Relaxed structures from a DFT study of an adlayer of CH on Si-terminated Mo5Si3(110)

They can include metastable forms and reference structures, such as a clean host or a free molecule. Learned potentials proposed many of the starting structures, and made any amorphous part.

A slab (C8H8Mo30Si24), relaxed in rev-vdW-DF2 with the first 21 atoms held:
70
Lattice="10.0396 0 0 -0.743 10.012 0 0 0 22.5" pbc="T T F"
Si 9.141 0.834 6
Si 7.344 2.503 6
Si 5.547 4.172 6
Si 3.75 5.84 6
Si 1.953 7.509 6
Si 0.156 9.178 6
Mo 6.842 0.161 7.01
Mo 1.4 1.508 7.01
Mo 3.248 3.498 7.01
Mo 7.846 4.845 7.01
Mo -0.346 6.835 7.01
Mo 4.251 8.183 7.01
Si 4.121 0.834 7.129
Si 0.527 4.172 7.129
Si 6.973 7.509 7.129
Mo 8.93 2.409 8.058
Mo 5.758 2.597 8.058
Mo 5.335 5.746 8.058
Mo 2.164 5.935 8.058
Mo 1.741 9.083 8.058
Mo 8.61 9.272 8.058
Si 0.768 0.83 9.41
Si 7.5 0.831 9.422
Mo 3.229 1.663 9.372
Mo 1.401 3.36 9.391
Si 3.878 4.178 9.41
Si 7.22 4.15 9.422
Mo 9.656 5.017 9.396
Si 0.301 7.51 9.422
Si 3.632 7.477 9.422
Mo 6.065 8.351 9.398
Mo 4.994 0.024 9.467
Mo 7.837 6.706 9.457
Mo 8.921 2.398 10.838
Mo 5.775 2.576 10.817
Mo 5.33 5.703 10.821
Mo 2.174 5.944 10.838
Mo 1.764 9.068 10.817
Mo 8.652 9.28 10.821
Si 0.468 4.227 11.715
Mo 1.529 1.61 11.777
Mo 3.156 3.362 11.777
Si 6.905 7.572 11.828
Mo 6.792 0.149 11.868
Si 4.124 0.832 11.875
Mo 7.799 4.957 11.864
Mo -0.461 6.874 11.864
Mo 4.259 8.234 11.868
Si 9.215 0.877 12.897
Si 7.395 2.519 12.903
Si 5.479 4.074 12.877
Si 3.713 5.763 12.897
Si 1.94 7.457 12.903
Si 0.248 9.252 12.877
C 7.999 6.556 13.127
C 4.484 9.82 13.147
C 0.817 0.866 13.711
C 3.846 4.127 13.711
C 7.637 0.944 13.783
C 7.065 4.079 13.769
C 3.529 7.332 13.783
C 0.361 7.67 13.769
H 7.794 6.746 14.189
H 4.296 9.994 14.215
H 1.095 1.125 14.736
H 3.607 3.831 14.736
H 7.331 0.679 14.798
H 7.265 4.41 14.79
H 0.046 7.447 14.79
H 3.771 7.657 14.798

A slab (C10H10Mo30Si24), relaxed in rev-vdW-DF2 with the first 21 atoms held:
74
Lattice="10.0396 0 0 -0.743 10.012 0 0 0 22.5" pbc="T T F"
Si 9.141 0.834 6
Si 7.344 2.503 6
Si 5.547 4.172 6
Si 3.75 5.84 6
Si 1.953 7.509 6
Si 0.156 9.178 6
Mo 6.842 0.161 7.01
Mo 1.4 1.508 7.01
Mo 3.248 3.498 7.01
Mo 7.846 4.845 7.01
Mo -0.346 6.835 7.01
Mo 4.251 8.183 7.01
Si 4.121 0.834 7.129
Si 0.527 4.172 7.129
Si 6.973 7.509 7.129
Mo 8.93 2.409 8.058
Mo 5.758 2.597 8.058
Mo 5.335 5.746 8.058
Mo 2.164 5.935 8.058
Mo 1.741 9.083 8.058
Mo 8.61 9.272 8.058
Si 0.754 0.834 9.409
Si 7.5 0.825 9.428
Mo 1.424 3.323 9.402
Si 3.846 4.181 9.389
Si 7.207 4.177 9.399
Mo -0.34 4.981 9.432
Mo 7.896 6.678 9.404
Si 0.286 7.54 9.41
Si 3.633 7.494 9.402
Mo 6.087 8.345 9.415
Mo 5.022 0.024 9.454
Mo 3.239 1.649 9.456
Mo 8.901 2.383 10.832
Mo 5.767 2.647 10.801
Mo 5.259 5.683 10.803
Mo 2.164 5.975 10.814
Mo 1.73 9.097 10.815
Mo 8.688 9.319 10.88
Si 6.883 7.317 11.665
Si 0.6 4.109 11.807
Mo 7.98 4.808 11.824
Mo -0.29 6.74 11.818
Mo 4.173 8.275 11.833
Mo 6.794 0.112 11.889
Si 4.157 0.86 11.904
Mo 1.501 1.523 11.867
Mo 3.269 3.45 11.854
C 7.527 8.679 12.668
Si 7.269 2.53 12.884
Si 5.566 4.266 12.901
Si 3.726 5.857 12.9
Si 1.943 7.519 12.888
Si 0.152 9.19 12.924
Si 9.185 0.983 12.974
C 3.021 1.905 13.149
C 9.546 5.125 13.086
C 4.513 9.782 13.152
C 7.153 4.136 13.746
H 7.756 8.593 13.737
C 0.709 0.734 13.824
C 7.595 1.042 13.821
C 3.996 4.31 13.794
C 3.518 7.423 13.777
C 0.347 7.598 13.751
H 3.222 1.723 14.212
H -0.299 4.947 14.152
H 4.301 9.954 14.215
H 7.304 0.741 14.829
H 1.053 0.991 14.828
H 3.751 3.979 14.805
H 7.484 4.345 14.765
H 0.138 7.248 14.765
H 3.748 7.756 14.79

A slab (C10H10Mo30Si24), relaxed in rev-vdW-DF2 with the first 21 atoms held:
74
Lattice="10.0396 0 0 -0.743 10.012 0 0 0 22.5" pbc="T T F"
Si 9.141 0.834 6
Si 7.344 2.503 6
Si 5.547 4.172 6
Si 3.75 5.84 6
Si 1.953 7.509 6
Si 0.156 9.178 6
Mo 6.842 0.161 7.01
Mo 1.4 1.508 7.01
Mo 3.248 3.498 7.01
Mo 7.846 4.845 7.01
Mo -0.346 6.835 7.01
Mo 4.251 8.183 7.01
Si 4.121 0.834 7.129
Si 0.527 4.172 7.129
Si 6.973 7.509 7.129
Mo 8.93 2.409 8.058
Mo 5.758 2.597 8.058
Mo 5.335 5.746 8.058
Mo 2.164 5.935 8.058
Mo 1.741 9.083 8.058
Mo 8.61 9.272 8.058
Si 0.77 0.8 9.415
Si 7.477 0.859 9.408
Mo 1.41 3.345 9.437
Si 3.88 4.144 9.371
Si 7.245 4.158 9.384
Mo 7.878 6.661 9.396
Si 0.246 7.549 9.408
Si 3.604 7.541 9.411
Mo 5.033 0.005 9.459
Mo 3.212 1.636 9.459
Mo -0.344 5.003 9.453
Mo 6.098 8.311 9.453
Mo 5.342 5.716 10.7
Mo 8.922 2.413 10.842
Mo 5.857 2.645 10.791
Mo 2.167 5.987 10.786
Mo 8.6 9.284 10.834
Mo 1.647 9.025 10.853
Si 4.145 0.876 11.713
Mo 6.956 0.018 11.815
Mo 3.093 3.484 11.777
Mo 7.891 4.849 11.847
Si 7.039 7.393 11.819
Mo 1.276 1.598 11.852
Si 0.517 4.198 11.918
Mo -0.332 6.766 11.886
Mo 4.391 8.133 11.873
Si 3.717 5.707 12.746
C 2.833 9.457 12.725
C 4.659 2.371 12.758
Si 5.444 4.17 12.792
Si 9.108 0.853 12.921
Si 7.341 2.536 12.938
Si 0.041 9.155 12.926
Si 2.027 7.578 13.024
C 5.961 8.448 13.111
C 1.672 3.129 13.165
C 9.425 5.213 13.158
C 0.658 0.727 13.789
C 7.495 0.943 13.768
H 4.863 2.021 13.784
C 6.944 4.128 13.778
C 0.407 7.625 13.817
H 2.66 9.702 13.787
C 3.575 7.082 13.851
H 1.496 3.296 14.235
H 9.587 5.031 14.227
H 6.194 8.263 14.168
H 7.274 0.589 14.777
H 0.893 1.057 14.803
H 7.222 4.473 14.774
H 0.13 7.295 14.821
H 3.97 7.371 14.825

A slab (C10H10Mo30Si24), relaxed in rev-vdW-DF2 with the first 21 atoms held:
74
Lattice="10.0396 0 0 -0.743 10.012 0 0 0 22.5" pbc="T T F"
Si 9.141 0.834 6
Si 7.344 2.503 6
Si 5.547 4.172 6
Si 3.75 5.84 6
Si 1.953 7.509 6
Si 0.156 9.178 6
Mo 6.842 0.161 7.01
Mo 1.4 1.508 7.01
Mo 3.248 3.498 7.01
Mo 7.846 4.845 7.01
Mo -0.346 6.835 7.01
Mo 4.251 8.183 7.01
Si 4.121 0.834 7.129
Si 0.527 4.172 7.129
Si 6.973 7.509 7.129
Mo 8.93 2.409 8.058
Mo 5.758 2.597 8.058
Mo 5.335 5.746 8.058
Mo 2.164 5.935 8.058
Mo 1.741 9.083 8.058
Mo 8.61 9.272 8.058
Mo 5.004 0.015 9.44
Si 0.782 0.811 9.404
Si 7.475 0.841 9.393
Mo 3.228 1.663 9.406
Mo 1.415 3.348 9.448
Si 3.897 4.167 9.405
Si 7.197 4.176 9.404
Mo -0.359 4.995 9.448
Mo 7.866 6.679 9.406
Si 0.273 7.532 9.404
Si 3.62 7.501 9.393
Mo 6.09 8.328 9.441
Mo 8.905 2.38 10.79
Mo 5.77 2.644 10.83
Mo 5.327 5.698 10.83
Mo 2.191 5.961 10.79
Mo 1.696 9.069 10.829
Mo 8.657 9.285 10.829
Mo 6.886 0.206 11.829
Si 4.201 0.76 11.791
Mo 1.416 1.577 11.84
Mo 3.18 3.477 11.84
Mo 7.915 4.864 11.841
Mo -0.36 6.764 11.84
Si 6.894 7.582 11.791
Mo 4.209 8.136 11.828
Si 0.528 4.171 11.899
Si 9.189 0.847 12.884
Si 7.355 2.551 12.884
Si 5.548 4.171 12.917
Si 3.741 5.791 12.884
Si 1.906 7.495 12.883
Si 0.156 9.177 12.917
C 1.669 3.111 13.142
C 9.426 5.23 13.142
C 5.734 8.659 13.184
C 4.618 9.695 13.184
C 0.722 0.732 13.784
C 7.659 1.038 13.793
C 7.124 4.11 13.784
C 3.971 4.232 13.784
C 3.437 7.303 13.793
C 0.334 7.609 13.783
H 5.016 0.004 14.174
H 1.473 3.293 14.206
H 9.622 5.049 14.206
H 6.079 8.339 14.174
H 7.354 0.711 14.788
H 0.942 1.078 14.795
H 3.642 3.987 14.795
H 7.453 4.356 14.795
H 0.114 7.263 14.794
H 3.741 7.631 14.788

A slab (C10H10Mo30Si24), relaxed in rev-vdW-DF2 with the first 21 atoms held:
74
Lattice="10.0396 0 0 -0.743 10.012 0 0 0 22.5" pbc="T T F"
Si 9.141 0.834 6
Si 7.344 2.503 6
Si 5.547 4.172 6
Si 3.75 5.84 6
Si 1.953 7.509 6
Si 0.156 9.178 6
Mo 6.842 0.161 7.01
Mo 1.4 1.508 7.01
Mo 3.248 3.498 7.01
Mo 7.846 4.845 7.01
Mo -0.346 6.835 7.01
Mo 4.251 8.183 7.01
Si 4.121 0.834 7.129
Si 0.527 4.172 7.129
Si 6.973 7.509 7.129
Mo 8.93 2.409 8.058
Mo 5.758 2.597 8.058
Mo 5.335 5.746 8.058
Mo 2.164 5.935 8.058
Mo 1.741 9.083 8.058
Mo 8.61 9.272 8.058
Si 0.765 0.804 9.418
Si 7.474 0.862 9.402
Mo 1.398 3.363 9.445
Si 3.885 4.148 9.374
Si 7.271 4.137 9.389
Mo -0.363 5.029 9.399
Si 0.275 7.524 9.402
Si 3.602 7.541 9.406
Mo 6.082 8.33 9.444
Mo 5.018 0.015 9.463
Mo 3.199 1.647 9.451
Mo 7.858 6.685 9.457
Mo 5.378 5.711 10.703
Mo 8.915 2.397 10.848
Mo 5.843 2.648 10.793
Mo 2.192 5.983 10.791
Mo 1.645 9.031 10.844
Mo 8.601 9.269 10.829
Si 4.119 0.88 11.714
Mo 6.944 0.052 11.818
Mo 1.263 1.64 11.841
Mo 3.066 3.487 11.757
Si 0.455 4.279 11.831
Mo 7.84 4.896 11.859
Mo -0.397 6.841 11.876
Si 6.969 7.474 11.905
Mo 4.356 8.135 11.871
Si 3.748 5.698 12.748
C 2.803 9.446 12.713
C 4.617 2.358 12.77
Si 5.433 4.121 12.806
Si 9.113 0.836 12.922
Si 7.394 2.55 12.937
Si 0.112 9.184 12.915
Si 2.004 7.498 13.018
C 1.558 3.247 13.112
C 8.087 6.449 13.14
C 5.843 8.559 13.153
C 0.679 0.756 13.773
C 7.512 0.957 13.777
H 4.836 2.002 13.79
C 6.935 4.096 13.794
C 0.4 7.628 13.813
H 2.624 9.675 13.777
C 3.561 7.067 13.856
H 1.378 3.43 14.18
H 7.899 6.621 14.207
H 6.061 8.392 14.216
H 7.265 0.613 14.784
H 0.899 1.091 14.789
H 7.176 4.473 14.788
H 0.052 7.367 14.815
H 3.948 7.375 14.827

A slab (C12H12Mo30Si24), relaxed in rev-vdW-DF2 with the first 21 atoms held:
78
Lattice="10.0396 0 0 -0.743 10.012 0 0 0 22.5" pbc="T T F"
Si 9.141 0.834 6
Si 7.344 2.503 6
Si 5.547 4.172 6
Si 3.75 5.84 6
Si 1.953 7.509 6
Si 0.156 9.178 6
Mo 6.842 0.161 7.01
Mo 1.4 1.508 7.01
Mo 3.248 3.498 7.01
Mo 7.846 4.845 7.01
Mo -0.346 6.835 7.01
Mo 4.251 8.183 7.01
Si 4.121 0.834 7.129
Si 0.527 4.172 7.129
Si 6.973 7.509 7.129
Mo 8.93 2.409 8.058
Mo 5.758 2.597 8.058
Mo 5.335 5.746 8.058
Mo 2.164 5.935 8.058
Mo 1.741 9.083 8.058
Mo 8.61 9.272 8.058
Si 0.781 0.801 9.386
Si 7.463 0.849 9.427
Mo 1.406 3.355 9.409
Si 3.907 4.168 9.387
Si 7.228 4.192 9.364
Si 0.259 7.499 9.364
Si 3.611 7.513 9.427
Mo 4.285 10.005 9.402
Mo 3.228 1.665 9.454
Mo -0.351 4.987 9.455
Mo 7.864 6.681 9.454
Mo 6.104 8.315 9.479
Mo 8.925 2.353 10.839
Mo 5.841 2.719 10.76
Mo 5.308 5.725 10.814
Mo 2.219 5.943 10.839
Mo 1.626 8.993 10.759
Mo 8.629 9.301 10.814
Si 4.151 0.805 11.643
Mo 1.321 1.645 11.786
Mo 3.106 3.567 11.786
Mo 7.794 4.754 11.841
Mo -0.258 6.894 11.842
Mo 6.873 0.048 11.896
Si 0.413 4.278 11.888
Si 7.09 7.4 11.885
Mo 4.366 8.159 11.896
C 5.494 1.602 12.641
C 2.713 9.418 12.641
Si 9.199 0.771 12.899
Si 5.511 4.134 12.891
Si 3.817 5.787 12.899
Si 0.191 9.217 12.89
Si 7.365 2.405 13.006
Si 2.053 7.496 13.008
C 1.557 3.216 13.068
C 5.941 8.467 13.132
C 9.313 5.336 13.201
C 8.223 6.349 13.19
C 0.796 0.793 13.717
H 5.2 1.695 13.697
C 3.916 4.152 13.717
H 2.6 9.708 13.697
C 7.036 3.961 13.815
C 0.476 7.709 13.815
C 7.734 0.867 13.882
C 3.613 7.239 13.884
H 1.4 3.362 14.145
H 9.648 5.025 14.197
H 7.886 6.663 14.185
H 6.16 8.263 14.189
H 0.992 1.139 14.735
H 3.586 3.933 14.735
H 7.35 4.361 14.779
H 0.099 7.366 14.779
H 7.437 0.521 14.872
H 3.938 7.561 14.873

A slab (C12H12Mo30Si24), relaxed in rev-vdW-DF2 with the first 21 atoms held:
78
Lattice="10.0396 0 0 -0.743 10.012 0 0 0 22.5" pbc="T T F"
Si 9.141 0.834 6
Si 7.344 2.503 6
Si 5.547 4.172 6
Si 3.75 5.84 6
Si 1.953 7.509 6
Si 0.156 9.178 6
Mo 6.842 0.161 7.01
Mo 1.4 1.508 7.01
Mo 3.248 3.498 7.01
Mo 7.846 4.845 7.01
Mo -0.346 6.835 7.01
Mo 4.251 8.183 7.01
Si 4.121 0.834 7.129
Si 0.527 4.172 7.129
Si 6.973 7.509 7.129
Mo 8.93 2.409 8.058
Mo 5.758 2.597 8.058
Mo 5.335 5.746 8.058
Mo 2.164 5.935 8.058
Mo 1.741 9.083 8.058
Mo 8.61 9.272 8.058
Si 7.414 0.799 9.393
Si 0.756 0.856 9.389
Mo 3.218 1.667 9.441
Mo 1.433 3.357 9.425
Si 3.911 4.225 9.412
Si 7.194 4.161 9.411
Mo 9.666 4.975 9.388
Si 0.289 7.482 9.393
Si 3.682 7.527 9.35
Mo 6.074 8.333 9.413
Mo 4.977 0.017 9.453
Mo 7.859 6.671 9.456
Mo 2.302 6.037 10.661
Mo 8.778 2.224 10.802
Mo 5.745 2.642 10.82
Mo 1.58 9.095 10.824
Mo 8.649 9.318 10.799
Mo 5.338 5.858 10.976
Si 0.642 4.288 11.622
Mo 3.382 3.436 11.815
Mo 7.981 4.727 11.821
Si 7.325 7.427 11.781
Mo 3.974 8.252 11.81
Si 3.987 0.87 11.877
Mo 1.37 1.658 11.854
Mo -0.278 6.81 11.865
Mo 5.943 9.989 11.865
C 9.622 3.188 12.579
C 5.775 7.603 12.642
C 1.472 5.615 12.71
Si 9.015 0.748 12.922
Si 7.123 2.368 12.93
Si 0.1 9.289 12.91
Si 5.592 4.309 12.952
Si 3.652 5.824 13.002
C 2.879 1.994 13.143
C 8.334 6.22 13.134
Si 1.81 7.558 13.105
C 4.289 9.89 13.078
H 9.564 3.111 13.667
H 1.366 5.172 13.715
H 5.805 7.386 13.72
C 0.564 0.837 13.762
C 7.452 0.811 13.79
C 7.132 3.94 13.797
C 3.994 4.261 13.815
C 3.424 7.414 13.829
C 0.243 7.831 13.901
H 3.086 1.779 14.198
H 8.024 6.429 14.166
H 4.17 10.006 14.161
H 3.847 7.822 14.745
H 7.166 0.559 14.813
H 0.838 1.098 14.786
H 3.747 3.855 14.799
H 7.47 4.206 14.8
H -0.127 7.538 14.884

A slab (C12H12Mo30Si24), relaxed in rev-vdW-DF2 with the first 21 atoms held:
78
Lattice="10.0396 0 0 -0.743 10.012 0 0 0 22.5" pbc="T T F"
Si 9.141 0.834 6
Si 7.344 2.503 6
Si 5.547 4.172 6
Si 3.75 5.84 6
Si 1.953 7.509 6
Si 0.156 9.178 6
Mo 6.842 0.161 7.01
Mo 1.4 1.508 7.01
Mo 3.248 3.498 7.01
Mo 7.846 4.845 7.01
Mo -0.346 6.835 7.01
Mo 4.251 8.183 7.01
Si 4.121 0.834 7.129
Si 0.527 4.172 7.129
Si 6.973 7.509 7.129
Mo 8.93 2.409 8.058
Mo 5.758 2.597 8.058
Mo 5.335 5.746 8.058
Mo 2.164 5.935 8.058
Mo 1.741 9.083 8.058
Mo 8.61 9.272 8.058
Si 0.781 0.801 9.386
Si 7.464 0.848 9.427
Mo 1.407 3.355 9.408
Si 3.907 4.168 9.387
Si 7.228 4.192 9.364
Si 0.26 7.499 9.364
Si 3.612 7.512 9.427
Mo 4.285 10.005 9.402
Mo 3.228 1.664 9.455
Mo -0.351 4.987 9.455
Mo 7.865 6.681 9.454
Mo 6.105 8.315 9.479
Mo 8.926 2.352 10.841
Mo 5.841 2.718 10.76
Mo 5.31 5.723 10.815
Mo 2.22 5.942 10.841
Mo 1.627 8.992 10.759
Mo 8.631 9.3 10.815
Si 4.152 0.805 11.643
Mo 1.321 1.643 11.786
Mo 3.107 3.566 11.787
Mo 7.795 4.753 11.841
Mo -0.258 6.893 11.841
Mo 6.875 0.048 11.895
Si 0.414 4.277 11.888
Si 7.091 7.399 11.886
Mo 4.367 8.158 11.895
C 5.497 1.601 12.642
C 2.715 9.418 12.642
Si 9.201 0.768 12.902
Si 5.513 4.129 12.89
Si 3.82 5.785 12.899
Si 0.196 9.215 12.89
Si 7.368 2.402 13.009
Si 2.056 7.493 13.008
C 1.556 3.214 13.068
C 5.94 8.469 13.132
C 9.312 5.336 13.201
C 8.222 6.35 13.19
C 0.8 0.792 13.717
H 5.198 1.696 13.697
C 3.918 4.151 13.717
H 2.599 9.709 13.697
C 7.037 3.959 13.815
C 0.478 7.707 13.814
C 7.737 0.866 13.885
C 3.615 7.237 13.884
H 1.398 3.36 14.145
H 9.645 5.027 14.198
H 7.887 6.661 14.186
H 6.159 8.267 14.189
H 0.998 1.138 14.734
H 3.587 3.93 14.735
H 7.351 4.361 14.778
H 0.1 7.365 14.778
H 7.44 0.515 14.874
H 3.944 7.557 14.874

A slab (C12H12Mo30Si24), relaxed in rev-vdW-DF2 with the first 21 atoms held:
78
Lattice="10.0396 0 0 -0.743 10.012 0 0 0 22.5" pbc="T T F"
Si 9.141 0.834 6
Si 7.344 2.503 6
Si 5.547 4.172 6
Si 3.75 5.84 6
Si 1.953 7.509 6
Si 0.156 9.178 6
Mo 6.842 0.161 7.01
Mo 1.4 1.508 7.01
Mo 3.248 3.498 7.01
Mo 7.846 4.845 7.01
Mo -0.346 6.835 7.01
Mo 4.251 8.183 7.01
Si 4.121 0.834 7.129
Si 0.527 4.172 7.129
Si 6.973 7.509 7.129
Mo 8.93 2.409 8.058
Mo 5.758 2.597 8.058
Mo 5.335 5.746 8.058
Mo 2.164 5.935 8.058
Mo 1.741 9.083 8.058
Mo 8.61 9.272 8.058
Si 3.682 7.527 9.35
Si 7.413 0.8 9.393
Si 0.756 0.856 9.389
Mo 3.218 1.666 9.442
Mo 1.433 3.357 9.424
Si 3.912 4.224 9.411
Si 7.195 4.161 9.412
Mo 9.667 4.975 9.388
Si 0.289 7.482 9.393
Mo 6.074 8.333 9.413
Mo 4.977 0.017 9.453
Mo 7.858 6.672 9.456
Mo 2.303 6.035 10.661
Mo 8.779 2.222 10.803
Mo 5.746 2.642 10.82
Mo 1.58 9.095 10.823
Mo 8.65 9.318 10.798
Mo 5.338 5.859 10.976
Si 0.642 4.289 11.622
Mo 3.382 3.436 11.815
Mo 7.982 4.725 11.821
Si 7.326 7.425 11.78
Mo 3.973 8.252 11.809
Si 3.988 0.87 11.878
Mo 1.371 1.657 11.855
Mo -0.279 6.81 11.864
Mo 5.944 9.988 11.864
C 9.624 3.188 12.579
C 5.776 7.607 12.639
C 1.471 5.616 12.709
Si 9.015 0.746 12.923
Si 7.124 2.365 12.93
Si 5.594 4.305 12.95
Si 0.103 9.288 12.911
Si 3.659 5.825 13
C 2.88 1.994 13.143
C 8.332 6.221 13.132
Si 1.811 7.554 13.109
C 4.29 9.889 13.078
H 9.564 3.11 13.667
H 1.368 5.171 13.712
H 5.806 7.392 13.718
C 0.565 0.836 13.762
C 7.452 0.808 13.79
C 7.134 3.938 13.796
C 3.995 4.26 13.813
C 3.426 7.412 13.83
C 0.243 7.829 13.902
H 3.088 1.778 14.198
H 8.023 6.43 14.165
H 4.172 10.005 14.161
H 3.853 7.819 14.744
H 7.166 0.555 14.813
H 0.839 1.098 14.786
H 3.748 3.855 14.798
H 7.469 4.205 14.801
H -0.13 7.537 14.884

A slab (C14H14Mo30Si24), relaxed in rev-vdW-DF2 with the first 21 atoms held:
82
Lattice="10.0396 0 0 -0.743 10.012 0 0 0 22.5" pbc="T T F"
Si 9.141 0.834 6
Si 7.344 2.503 6
Si 5.547 4.172 6
Si 3.75 5.84 6
Si 1.953 7.509 6
Si 0.156 9.178 6
Mo 6.842 0.161 7.01
Mo 1.4 1.508 7.01
Mo 3.248 3.498 7.01
Mo 7.846 4.845 7.01
Mo -0.346 6.835 7.01
Mo 4.251 8.183 7.01
Si 4.121 0.834 7.129
Si 0.527 4.172 7.129
Si 6.973 7.509 7.129
Mo 8.93 2.409 8.058
Mo 5.758 2.597 8.058
Mo 5.335 5.746 8.058
Mo 2.164 5.935 8.058
Mo 1.741 9.083 8.058
Mo 8.61 9.272 8.058
Si 0.766 0.855 9.371
Mo 3.232 1.66 9.402
Si 3.852 4.179 9.372
Si 7.249 4.221 9.364
Mo -0.352 4.987 9.4
Mo 7.846 6.698 9.428
Si 0.233 7.476 9.364
Mo 6.064 8.352 9.415
Mo 5.009 0.01 9.45
Si 7.49 0.835 9.453
Mo 1.408 3.353 9.525
Si 3.627 7.487 9.453
Mo 5.897 2.679 10.631
Mo 1.67 8.939 10.63
Mo 5.249 5.734 10.719
Mo 8.615 9.359 10.718
Mo 8.9 2.435 10.866
Mo 2.135 5.963 10.867
Si 4.11 0.845 11.628
Mo 7.857 4.924 11.749
Mo -0.425 6.817 11.748
Si 6.978 7.504 11.68
Mo 1.417 1.22 11.817
Mo 3.536 3.502 11.818
Si 0.899 3.826 11.925
Mo 6.788 0.232 12.032
Mo 4.177 8.232 12.032
C 5.042 2.024 12.715
C 2.261 9.839 12.714
C 9.29 3.521 12.752
C 1.081 5.492 12.752
C 5.568 6.815 12.766
C 7.561 8.961 12.766
C 2.083 2.727 13.018
Si 6.769 2.721 13.043
Si 1.692 8.064 13.04
Si 5.311 4.991 13.142
Si -0.678 9.351 13.141
H 9.003 4.404 13.381
H 0.178 5.713 13.38
C 5.09 9.257 13.439
Si 9.217 1.861 13.487
Si 2.73 5.688 13.488
C 6.89 4.397 13.708
H 6.062 6.958 13.748
C 0.031 7.822 13.707
H 7.455 8.458 13.748
H 3.21 0.068 13.771
H 4.816 1.798 13.772
C 0.574 0.868 13.923
C 7.553 1.333 13.874
C 3.825 4.369 13.924
C 3.135 7.386 13.873
H 1.908 2.889 14.088
H 5.126 9.223 14.546
H 7.333 4.568 14.695
H -0.107 7.369 14.695
H 1.235 0.922 14.789
H 3.82 3.704 14.789
H 7.249 0.941 14.851
H 3.503 7.719 14.85

A slab (C14H14Mo30Si24), relaxed in rev-vdW-DF2 with the first 21 atoms held:
82
Lattice="10.0396 0 0 -0.743 10.012 0 0 0 22.5" pbc="T T F"
Si 9.141 0.834 6
Si 7.344 2.503 6
Si 5.547 4.172 6
Si 3.75 5.84 6
Si 1.953 7.509 6
Si 0.156 9.178 6
Mo 6.842 0.161 7.01
Mo 1.4 1.508 7.01
Mo 3.248 3.498 7.01
Mo 7.846 4.845 7.01
Mo -0.346 6.835 7.01
Mo 4.251 8.183 7.01
Si 4.121 0.834 7.129
Si 0.527 4.172 7.129
Si 6.973 7.509 7.129
Mo 8.93 2.409 8.058
Mo 5.758 2.597 8.058
Mo 5.335 5.746 8.058
Mo 2.164 5.935 8.058
Mo 1.741 9.083 8.058
Mo 8.61 9.272 8.058
Si 0.807 0.85 9.408
Si 7.419 0.818 9.382
Mo 3.228 1.675 9.43
Si 3.89 4.168 9.445
Si 7.208 4.178 9.386
Mo 9.647 5.01 9.392
Si 0.31 7.49 9.38
Si 3.622 7.543 9.354
Mo 6.068 8.335 9.442
Mo 4.993 0.026 9.505
Mo 1.411 3.365 9.461
Mo 7.844 6.706 9.493
Mo 8.838 2.311 10.672
Mo 5.821 2.628 10.749
Mo 2.229 6.016 10.68
Mo 8.622 9.281 10.665
Mo 5.304 5.788 10.816
Mo 1.736 9.016 10.777
Si 0.453 4.248 11.644
Si 4.301 0.67 11.83
Mo 7.78 4.794 11.84
Mo -0.284 6.972 11.835
Mo 4.182 8.056 11.814
Mo 7.058 0.063 11.875
Mo 1.334 1.562 11.878
Mo 3.209 3.544 11.943
Si 7.013 7.401 11.931
C 2.642 0.137 12.662
C 4.717 2.292 12.677
C 9.232 3.375 12.691
C 1.183 5.622 12.68
C 4.695 9.563 13.02
Si 8.922 1.515 13.058
Si 6.536 2.695 13.137
Si 5.343 5.065 13.137
Si 2.996 6.041 13.106
C 8.326 6.235 13.086
Si 1.624 8.348 13.204
C 2.02 2.742 13.295
C 7.05 8.59 13.404
Si 8.866 8.95 13.397
H 2.959 0.345 13.706
C 0.3 0.629 13.652
H 9.511 3.552 13.747
H 1.046 5.249 13.713
C 7.327 1.255 13.81
H 4.587 2.055 13.754
C 3.183 7.666 13.795
C 6.791 4.314 13.861
C 3.772 4.631 13.876
C 0.101 7.83 13.987
H 4.521 9.77 14.085
H 8.146 6.395 14.155
H 6.413 8.452 14.287
H 1.855 2.837 14.385
H 0.767 0.78 14.634
H 7.157 0.791 14.784
H 7.285 4.498 14.816
H 0.073 7.098 14.796
H 3.644 7.89 14.759
H 3.591 4.219 14.873
